Relaxed structures from a DFT study of the aqueous equilibrium [Cd(HO2)(H2O)5]⁺ ⇌ [Cd(H2O2)(OH)2(H2O)3] + H⁺; ligand, in any protonation state: peroxide

They can include metastable forms and fragments. Learned potentials proposed many of the starting structures.

A dissolved species (1 Cd, 11 H and 7 O atoms, charge +1, singlet), relaxed in B3LYP-D4 in a continuum of water:
19
pbc="F F F"
Cd 0.178 -0.149 -0.02
O -2.104 -0.843 1.852
O -0.751 -1.349 1.589
O 0.93 1.257 -1.742
O 2.16 -1.401 -0.312
O 1.467 1.263 1.411
O -1.796 1.209 0.138
O -0.735 -1.403 -1.833
H -1.14 -0.829 -2.504
H -2.169 0.621 0.841
H 2.683 -1.459 0.504
H 0.637 2.175 -1.624
H 1.172 1.176 2.333
H -2.673 -1.528 1.459
H -1.454 -1.982 -1.532
H 1.978 -2.322 -0.56
H 1.339 2.202 1.197
H 1.899 1.304 -1.768
H -1.62 2.057 0.574

A dissolved species (1 Cd, 9 H and 6 O atoms, charge +1, singlet), relaxed in B3LYP-D4 in a continuum of water:
16
pbc="F F F"
Cd -0.187 0.093 -0.198
O -0.109 2.187 -0.787
O 0.677 2.948 0.186
O 0.943 0.79 1.769
O -1.676 -1.035 1.151
O -1.459 -0.539 -2.064
O 1.342 -1.545 -0.749
H 1.836 0.416 1.831
H -1.282 -1.32 1.992
H -1.838 -1.429 -1.981
H 1.205 -2.364 -0.244
H -2.035 -1.842 0.747
H 1.06 1.71 1.426
H 1.487 3.162 -0.31
H -2.219 0.047 -2.215
H 2.256 -1.278 -0.554

A dissolved species (1 Cd, 11 H and 7 O atoms, charge +1, singlet), relaxed in B3LYP-D4 in a continuum of water:
19
pbc="F F F"
Cd -0.287 0.246 -0.003
O 2.283 0.565 1.354
O 1.055 1.383 1.347
O -1.084 1.955 -1.415
O -1.377 -1.231 -1.444
O 1.737 0.087 -1.332
O 0.595 -1.624 1.272
O -2.301 0.348 1.209
H 2.858 1.047 1.972
H -1.986 2.227 -1.176
H -0.549 2.762 -1.333
H -0.921 -1.313 -2.298
H -1.403 -2.134 -1.085
H 1.911 -0.811 -1.654
H 2.348 0.212 -0.577
H 0.885 -2.363 0.713
H 1.418 -1.157 1.527
H -2.989 -0.21 0.811
H -2.195 0.01 2.113

A dissolved species (1 Cd, 11 H and 7 O atoms, charge +1, singlet), relaxed in B3LYP-D4 in a continuum of water:
19
pbc="F F F"
Cd -0.285 0.194 0.094
O 2.319 0.647 1.355
O 1.048 1.394 1.393
O -1.178 1.928 -1.233
O -1.33 -1.297 -1.368
O 1.739 -0.121 -1.207
O 0.58 -1.655 1.396
O -2.279 0.268 1.339
H 2.96 1.301 1.68
H -1.393 1.623 -2.13
H -0.542 2.651 -1.359
H -0.683 -1.814 -1.876
H -1.87 -1.957 -0.902
H 2.309 0.186 -0.466
H 1.83 0.552 -1.9
H 0.817 -2.423 0.852
H 1.431 -1.269 1.674
H -3.069 0.318 0.776
H -2.405 -0.528 1.882

A dissolved species (1 Cd, 11 H and 7 O atoms, charge +1, singlet), relaxed in B3LYP-D4 in a continuum of water:
19
pbc="F F F"
Cd 0.026 -0.165 -0.149
O -2.396 1.592 -0.631
O -1.683 0.538 -1.364
O 1.756 -0.735 1.333
O -0.601 1.58 1.37
O 1.687 1.125 -1.279
O -1.227 -1.767 1.106
O 0.73 -1.974 -1.498
H -3.218 1.149 -0.357
H 2.428 -1.287 0.9
H 2.239 0.044 1.654
H -1.36 1.842 0.791
H 0.02 2.324 1.34
H 2.29 1.574 -0.664
H 1.283 1.838 -1.8
H -0.837 -1.918 1.982
H -2.126 -1.449 1.285
H 0.968 -1.685 -2.395
H 0.022 -2.626 -1.625

A dissolved species (1 Cd, 11 H and 7 O atoms, charge +1, singlet), relaxed in B3LYP-D4 in a continuum of water:
19
pbc="F F F"
Cd 0.3 0.033 -0.244
O -2.555 -1.251 -1.014
O -1.992 -0.956 0.287
O -0.567 -0.262 -2.216
O -0.402 2.28 0.103
O 2.495 0.837 -0.43
O 1.208 -2.16 -0.178
O 0.522 -0.055 2.079
H -0.742 0.603 -2.615
H 0.785 -2.736 -0.836
H -0.827 2.393 0.969
H 3.14 0.234 -0.024
H -1.819 -0.841 -1.627
H 0.719 0.816 2.461
H -1.077 2.546 -0.543
H -0.299 -0.34 2.513
H 1.046 -2.594 0.675
H -2.558 -0.233 0.613
H 2.622 1.686 0.025

A dissolved species (1 Cd, 9 H and 6 O atoms, charge +1, singlet), relaxed in B3LYP-D4 in a continuum of water:
16
pbc="F F F"
Cd 0.387 -0.132 0.041
O -1.56 -0.601 2.567
O -1.84 -0.03 1.267
O 0.096 2.031 -0.65
O -0.836 -1.283 -1.515
O 2.302 -0.289 -1.273
O 0.899 -0.886 1.972
H -0.296 2.594 0.04
H -1.79 -1.107 -1.448
H 1.505 -0.264 2.401
H 2.65 -1.195 -1.317
H 2.154 -0.03 -2.198
H -0.51 2.099 -1.407
H -0.599 -1.075 -2.435
H -0.54 -0.737 2.486
H -2.022 0.906 1.47

A dissolved species (1 Cd, 11 H and 7 O atoms, charge +1, singlet), relaxed in B3LYP-D4 in a continuum of water:
19
pbc="F F F"
Cd 0.178 -0.153 -0.003
O -2.108 -0.845 1.866
O -0.748 -1.34 1.618
O 0.917 1.252 -1.731
O 2.162 -1.398 -0.305
O 1.461 1.251 1.44
O -1.811 1.187 0.125
O -0.733 -1.418 -1.81
H -1.131 -0.845 -2.485
H -2.183 0.605 0.833
H 2.672 -1.479 0.517
H 0.638 2.174 -1.605
H 1.022 1.372 2.298
H -2.667 -1.541 1.482
H -1.458 -1.988 -1.506
H 1.985 -2.312 -0.582
H 1.561 2.148 1.082
H 1.886 1.288 -1.785
H -1.643 2.041 0.552

A dissolved species with 12 outer waters (1 Cd, 35 H and 19 O atoms, charge +1, singlet), relaxed in B3LYP-D4 in a continuum of water:
55
pbc="F F F"
Cd 1.213 -0.278 -0.042
O -1.088 -1.938 -1.498
O -1.148 -1.195 -0.262
O 0.934 -0.645 -2.217
O 0.589 2.011 -0.234
O 3.414 0.198 0.471
O 1.818 -2.581 0.13
O 0.734 -0.172 2.225
H 0.601 0.181 -2.607
H 1.122 -3.116 -0.283
H -0.178 2.196 0.364
H 4.019 -0.055 -0.277
H -0.268 -1.467 -1.95
H 1.212 0.592 2.649
H 0.228 2.1 -1.151
H -0.222 -0.063 2.459
H 1.781 -2.793 1.098
H -1.679 -0.373 -0.511
H 3.474 1.174 0.567
O -3.285 -1.678 1.502
H -2.522 -1.79 0.897
H -3.968 -1.28 0.919
O -3.677 -2.163 -2.424
H -2.729 -2.064 -2.166
H -3.73 -1.81 -3.325
O -4.827 -0.542 -0.57
H -5.767 -0.362 -0.715
H -4.542 -1.159 -1.294
O 1.728 -2.66 2.843
H 1.328 -1.759 2.781
H 1.052 -3.212 3.264
O 4.983 -0.621 -1.562
H 4.342 -0.976 -2.235
H 5.442 0.108 -2.005
O -1.896 0.194 2.877
H -2.122 0.203 3.819
H -2.491 -0.478 2.447
O 2.119 1.883 3.288
H 2.435 2.37 2.49
H 1.567 2.516 3.77
O -2.554 0.95 -0.906
H -3.473 0.609 -0.805
H -2.387 1.547 -0.14
O 2.909 2.88 0.856
H 2.068 2.771 0.348
H 3.292 3.731 0.595
O 3.122 -1.646 -3.224
H 3.194 -1.388 -4.155
H 2.258 -1.235 -2.892
O -0.643 1.862 -2.669
H -0.886 2.64 -3.193
H -1.471 1.567 -2.226
O -1.657 2.357 1.272
H -1.79 1.665 1.968
H -1.979 3.193 1.64

A dissolved species with 12 outer waters (1 Cd, 35 H and 19 O atoms, charge +1, singlet), relaxed in B3LYP-D4 in a continuum of water:
55
pbc="F F F"
Cd 0.158 -0.189 -0.715
O -2.106 -0.772 1.336
O -0.694 -1.104 1.189
O 1.22 0.376 -2.68
O 1.571 -2.095 -0.818
O 1.668 1.312 0.31
O -1.637 1.382 -0.23
O -1.428 -1.15 -2.181
H -1.937 -0.392 -2.539
H -2.059 0.754 0.406
H 2.355 -1.783 -0.301
H 0.945 1.285 -2.966
H 1.417 1.555 1.237
H -2.534 -1.447 0.749
H -2.054 -1.692 -1.642
H 1.123 -2.787 -0.284
H 1.623 2.163 -0.187
H 2.199 0.371 -2.557
H -1.357 2.168 0.301
O 0.523 -0.578 3.401
H -0.004 -0.892 4.151
H -0.006 -0.806 2.561
O 0.903 2.011 2.845
H 1.601 2.388 3.4
H 0.732 1.093 3.192
O 3.541 -0.722 0.51
H 2.981 0.087 0.493
H 3.468 -1.052 1.439
O -2.815 -2.719 -0.433
H -3.65 -3.233 -0.554
H -2.119 -3.35 -0.158
O 0.127 2.779 -3.294
H -0.788 2.436 -3.189
H 0.347 3.211 -2.438
O 1.029 3.734 -0.845
H 1.598 4.518 -0.823
H 0.377 3.849 -0.113
O -0.319 -3.623 0.575
H -0.179 -4.19 1.348
H -0.496 -2.7 0.934
O 3.921 0.016 -2.254
H 3.991 -0.321 -1.339
H 4.494 0.797 -2.275
O -2.325 1.456 -2.83
H -3.203 1.794 -3.058
H -2.241 1.546 -1.849
O -5.15 -4.127 -0.774
H -5.889 -3.756 -0.265
H -5.459 -4.115 -1.694
O -0.727 3.492 1.236
H -1.331 4.112 1.673
H -0.21 3.046 1.95
O 3.047 -1.623 3.058
H 2.145 -1.259 3.241
H 3.614 -1.252 3.751

A dissolved species with 12 outer waters (1 Cd, 37 H and 20 O atoms, charge +1, singlet), relaxed in B3LYP-D4 in a continuum of water:
58
pbc="F F F"
Cd 0.262 0.824 0.116
O 1.133 -1.384 -2.269
O 0.17 -1.438 -1.196
O 2.195 0.493 -0.991
O -1.541 0.946 -1.458
O -0.5 -0.972 1.525
O 1.731 1.284 2.009
O -1.33 1.964 1.573
O 0.597 3.161 -0.59
H 1.698 -0.593 -1.919
H 0.506 -2.167 -0.614
H 2.476 1.319 -1.409
H -2.332 1.248 -0.966
H -1.811 0.066 -1.818
H -0.592 -0.6 2.428
H -1.406 -1.217 1.213
H 1.237 1.064 2.825
H 2.455 0.622 1.898
H -1.312 2.942 1.432
H -2.227 1.675 1.275
H 1.514 3.38 -0.299
H 0.567 3.122 -1.574
O -0.044 2.537 -3.177
H -0.699 1.978 -2.699
H -0.572 3.178 -3.676
O 3.634 -0.364 0.968
H 4.528 0.007 0.946
H 3.159 -0.015 0.133
O -0.819 -3.244 -3.378
H -0.735 -3.86 -2.609
H -0.038 -2.666 -3.297
O -3.621 1.051 0.452
H -3.565 0.067 0.517
H -4.533 1.297 0.666
O -0.656 -4.835 -1.114
H -0.215 -5.691 -1.222
H -0.113 -4.348 -0.452
O -2.604 -1.469 -2.309
H -3.399 -1.422 -2.86
H -2.001 -2.128 -2.745
O 3.489 -3.073 0.997
H 3.603 -2.087 1.013
H 3.814 -3.381 1.856
O -1.183 4.601 0.85
H -0.49 4.245 0.24
H -0.716 5.209 1.442
O -2.925 -1.586 0.402
H -3.443 -2.351 0.693
H -2.836 -1.67 -0.581
O -0.366 0.7 3.741
H -0.737 0.833 4.625
H -0.852 1.306 3.129
O 2.931 3.476 0.793
H 2.967 4.292 1.313
H 2.551 2.799 1.397
O 0.802 -3.284 0.676
H 0.41 -2.586 1.243
H 1.782 -3.252 0.833

A dissolved species (1 Cd, 8 H and 6 O atoms, singlet), relaxed in B3LYP-D4 in a continuum of water:
15
pbc="F F F"
Cd 0.471 0.448 0.181
O -2.217 -0.212 1.43
O -0.803 -0.511 1.662
O -1.68 1.311 -0.724
O 1.823 1.903 -0.542
O 0.465 -1.256 -1.524
O 2.256 -0.807 1.307
H 2.909 -1.135 0.667
H -0.277 -1.87 -1.398
H -2.157 0.793 -0.031
H 1.307 2.597 -0.978
H -2.445 0.355 2.186
H 1.905 -1.605 1.733
H 0.324 -0.876 -2.407
H -1.881 0.867 -1.562

A dissolved species (1 Cd, 6 H and 5 O atoms, singlet), relaxed in B3LYP-D4 in a continuum of water:
12
pbc="F F F"
Cd -0.829 -0.648 0.711
O -0.434 1.317 1.488
O 0.53 1.872 0.521
O -1.812 -2.473 0.782
O 1.561 -0.72 0.362
O -0.972 0.495 -1.422
H 0.739 2.737 0.913
H -1.361 -3.064 0.16
H 1.805 -1.052 -0.517
H 1.674 0.251 0.312
H -0.403 1.251 -1.178
H -0.498 0.035 -2.133

A dissolved species (1 Cd, 4 H and 4 O atoms, singlet), relaxed in B3LYP-D4 in a continuum of water:
9
pbc="F F F"
Cd -0.055 0.613 1.001
O 1.141 -1.849 -0.082
O 1.197 -1.074 1.153
O -0.937 2.39 1.527
O -0.884 -0.305 -1.043
H 1.991 -1.637 -0.506
H -1.558 2.619 0.818
H -0.69 0.26 -1.809
H -0.204 -1.017 -1.057

A dissolved species (1 Cd, 8 H and 6 O atoms, singlet), relaxed in B3LYP-D4 in a continuum of water:
15
pbc="F F F"
Cd 0.216 0.597 0.066
O -0.59 -1.339 2.265
O -1.218 -0.315 1.428
O -1.779 1.792 -0.746
O 1.672 2.01 -0.525
O -0.004 -0.869 -1.834
O 1.802 -1.025 1.066
H 2.004 -1.722 0.423
H 0.857 -1.052 -2.245
H -2.582 1.274 -0.573
H 1.208 2.81 -0.813
H -0.567 -0.918 3.142
H 1.065 -1.382 1.619
H -0.337 -1.74 -1.563
H -1.747 1.879 -1.712

A dissolved species (1 Cd, 10 H and 7 O atoms, singlet), relaxed in B3LYP-D4 in a continuum of water:
18
pbc="F F F"
Cd -0.405 0.384 0.141
O 1.72 -1.357 -0.965
O 1.137 -0.068 -1.378
O -1.96 0.968 -1.657
O 0.392 2.713 0.039
O 1.499 -0.426 1.618
O -1.859 0.758 1.653
O -0.835 -2.086 -0.241
H 1.19 -1.092 2.251
H -0.88 -2.568 0.599
H 1.337 2.733 -0.185
H -1.689 0.532 -2.482
H -1.498 0.448 2.496
H 1.88 -0.939 0.873
H -2.846 0.614 -1.473
H 2.396 -1.517 -1.644
H 0.338 3.123 0.918
H 0.082 -2.221 -0.562

A dissolved species (1 Cd, 6 H and 5 O atoms, singlet), relaxed in B3LYP-D4 in a continuum of water:
12
pbc="F F F"
Cd 0.807 -0.492 -0.148
O -0.76 2.326 -0.491
O -0.12 1.765 0.679
O 2.202 -1.263 1.17
O -1.153 -1.406 0.866
O -0.147 0.255 -1.868
H -1.056 -2.336 1.127
H 3.086 -0.994 0.877
H -0.575 1.579 -1.171
H -1.918 -1.391 0.268
H -0.875 1.538 1.252
H 0.51 0.42 -2.562

A dissolved species (1 Cd, 10 H and 7 O atoms, singlet), relaxed in B3LYP-D4 in a continuum of water:
18
pbc="F F F"
Cd 0.303 -0.05 0.505
O -1.341 1.732 -0.16
O -2.158 1.006 -1.151
O -1.889 -1.078 0.375
O 2.187 1.341 -0.05
O 0.575 0.252 2.605
O 0.037 -0.148 -1.84
O 1.572 -2.053 0.195
H -2.199 -0.371 -0.283
H -0.864 0.326 -1.807
H -0.22 -0.064 3.057
H 1.628 -2.575 1.012
H 1.998 1.899 -0.822
H -1.857 -1.906 -0.129
H -1.968 1.909 0.563
H 1.156 -2.646 -0.453
H 0.648 0.461 -2.283
H 2.392 1.964 0.666

A dissolved species (1 Cd, 8 H and 6 O atoms, singlet), relaxed in B3LYP-D4 in a continuum of water:
15
pbc="F F F"
Cd 0.769 0.029 0.349
O -0.074 1.673 -0.813
O -1.525 1.561 -0.587
O 2.157 -0.498 -1.6
O -0.889 0.918 2.026
O 1.935 -0.973 1.781
O -1.133 -1.198 -0.542
H -1.879 2.303 -1.106
H 2.477 -1.415 -1.572
H 1.631 -0.444 -2.414
H -1.45 1.296 1.318
H -1.418 0.205 2.416
H 2.69 -1.373 1.325
H -1.671 -0.4 -0.721
H -1.62 -1.686 0.14

A dissolved species (1 Cd, 8 H and 6 O atoms, singlet), relaxed in B3LYP-D4 in a continuum of water:
15
pbc="F F F"
Cd 0.492 -0.374 0.35
O -0.057 -1.83 -1.839
O 0.529 -1.03 -2.894
O 0.333 -2.071 1.578
O -1.792 0.337 0.064
O 1.433 0.685 -1.251
O 0.846 1.335 2.05
H 0.812 2.227 1.668
H -2.287 0.299 0.899
H 0.476 -1.793 2.495
H 1.029 1.563 -1.314
H -1.013 -1.685 -1.963
H 0.135 1.324 2.713
H 0.918 -0.252 -2.338
H -1.852 1.265 -0.217

A dissolved species (1 Cd, 6 H and 5 O atoms, singlet), relaxed in B3LYP-D4 in a continuum of water:
12
pbc="F F F"
Cd -0.92 -0.853 -0.194
O -0.574 0.393 -1.912
O 0.516 1.28 -1.47
O -1.95 -2.383 0.756
O -0.785 1.227 1.042
O 1.495 -0.912 -0.065
H -0.225 1.711 0.404
H -1.494 -2.559 1.593
H 1.617 -0.066 -0.546
H 0.741 1.755 -2.287
H 1.829 -0.747 0.831
H -0.25 1.155 1.849

A dissolved species with 12 outer waters (1 Cd, 32 H and 18 O atoms, singlet), relaxed in B3LYP-D4 in a continuum of water:
51
pbc="F F F"
Cd 0.406 0.581 0.541
O -0.912 -1.101 2.693
O -0.917 0.298 2.279
O -1.197 2.275 -0.25
O 2.077 1.64 -0.294
O -0.449 -0.918 -1.042
O 1.648 -1.214 1.56
H 2.098 -1.826 0.917
H 0.281 -1.369 -1.529
H -2.028 1.98 0.202
H 1.884 2.586 -0.161
H -0.531 -1.048 3.61
H 0.871 -1.674 1.932
H -0.975 -1.601 -0.543
H -1.289 2.014 -1.199
O 4.378 0.706 0.621
H 3.519 1.092 0.274
H 5.01 0.823 -0.102
O 0.707 4.249 0.198
H 0.673 4.893 -0.524
H -0.051 3.644 0.033
O -4.266 -1.065 -0.192
H -5.149 -1.361 0.081
H -4.324 -0.961 -1.155
O -1.107 1.155 -2.735
H -1.051 0.299 -2.255
H -1.845 1.068 -3.381
O 2.62 0.013 3.813
H 2.412 -0.447 2.965
H 3.444 -0.389 4.125
O 0.305 -0.743 5.082
H 1.194 -0.488 4.727
H 0.457 -1.553 5.592
O 1.77 -1.603 -2.481
H 1.739 -2.072 -3.328
H 1.843 -0.629 -2.7
O -1.959 -2.484 0.524
H -1.662 -2.084 1.37
H -2.824 -2.062 0.331
O 2.951 -2.68 -0.267
H 2.737 -3.625 -0.267
H 2.58 -2.331 -1.114
O 1.758 1.052 -2.851
H 1.905 1.323 -1.891
H 0.796 1.181 -2.985
O -3.186 1.149 1.24
H -3.594 0.42 0.73
H -2.398 0.732 1.702
O -3.16 0.986 -4.591
H -4.046 1.006 -4.196
H -3.144 0.164 -5.108

A dissolved species with 12 outer waters (1 Cd, 32 H and 18 O atoms, singlet), relaxed in B3LYP-D4 in a continuum of water:
51
pbc="F F F"
Cd 0.219 0.125 -0.423
O -0.607 -0.968 -2.729
O -0.137 -0.018 -3.715
O -0.594 -1.721 0.451
O -1.803 1.441 -0.179
O 0.685 1.632 -2.003
O 1.066 1.049 1.558
H 1.262 2.005 1.42
H -2.328 1.232 0.629
H -0.09 -2.448 0.052
H 0.07 2.371 -1.881
H -1.566 -0.71 -2.592
H 0.35 0.994 2.242
H 0.191 0.758 -3.096
H -1.533 2.392 -0.129
O 2.241 -3.269 2.564
H 2.28 -4.102 3.057
H 1.372 -2.86 2.811
O -0.836 3.974 -0.242
H 0.054 3.953 0.186
H -1.32 4.687 0.201
O -0.172 -2.053 2.97
H -0.834 -2.683 3.292
H -0.366 -1.934 1.969
O -3.255 0.414 1.904
H -3.361 -0.428 1.389
H -4.15 0.726 2.106
O 1.671 3.622 0.82
H 2.163 4.258 1.36
H 2.263 3.377 0.056
O 2.989 2.64 -1.306
H 2.124 2.239 -1.649
H 3.274 3.265 -1.988
O 2.321 -0.91 -0.932
H 2.205 -1.857 -0.677
H 2.437 -0.917 -1.913
O -0.889 0.568 3.402
H -0.642 -0.388 3.394
H -1.756 0.583 2.941
O 1.816 -3.488 -0.129
H 2.021 -3.498 0.84
H 2.357 -4.192 -0.517
O -3.161 -1.741 0.258
H -3.526 -2.615 0.458
H -2.143 -1.828 0.313
O -3.068 -0.182 -2.039
H -3.258 -0.849 -1.34
H -2.715 0.569 -1.512
O 2.503 -0.858 -3.697
H 1.56 -0.62 -3.861
H 2.616 -1.735 -4.094

A dissolved species with 12 outer waters (1 Cd, 34 H and 19 O atoms, singlet), relaxed in B3LYP-D4 in a continuum of water:
54
pbc="F F F"
Cd 0.473 0.059 -0.39
O -1.354 -2.01 1.081
O -0.845 -0.66 1.323
O -1.227 1.66 -1.115
O 1.81 1.641 0.355
O -0.768 -1.7 -1.525
O 2.15 -1.601 0.067
H 2.527 -1.811 -0.825
H -0.177 -2.427 -1.847
H -1.981 1.503 -0.493
H 1.287 2.463 0.342
H -2.314 -1.925 1.302
H 1.719 -2.418 0.362
H -1.16 -2.023 -0.678
H -1.494 1.305 -1.993
O 1.296 0.31 -2.658
H 0.539 0.548 -3.224
H 1.923 1.069 -2.61
O 0.896 -3.667 -2.477
H 1.768 -3.221 -2.49
H 0.996 -4.395 -1.845
O 5.115 -0.13 -2.025
H 5.709 0.085 -2.76
H 4.523 0.658 -1.932
O -1.174 0.016 3.903
H -1.963 -0.505 4.175
H -0.996 -0.284 2.968
O -3.55 -1.392 4.451
H -3.802 -1.47 3.501
H -3.404 -2.303 4.747
O -0.006 3.955 -0.19
H 0.414 4.46 -0.902
H -0.469 3.215 -0.644
O -2.355 2.402 3.233
H -1.913 1.576 3.564
H -3.077 2.566 3.857
O -1.449 0.186 -3.414
H -1.382 -0.617 -2.848
H -2.173 0.025 -4.036
O -2.901 0.949 0.91
H -2.859 1.578 1.666
H -2.11 0.347 1.073
O 3.286 1.896 -1.751
H 2.757 1.846 -0.873
H 3.541 2.822 -1.866
O -4 -1.412 1.726
H -4.77 -1.758 1.249
H -3.854 -0.491 1.396
O 3.016 -1.834 -2.522
H 2.377 -1.122 -2.751
H 3.872 -1.351 -2.416
O 2.262 0.931 2.863
H 3.156 1.233 3.078
H 2.113 1.222 1.911
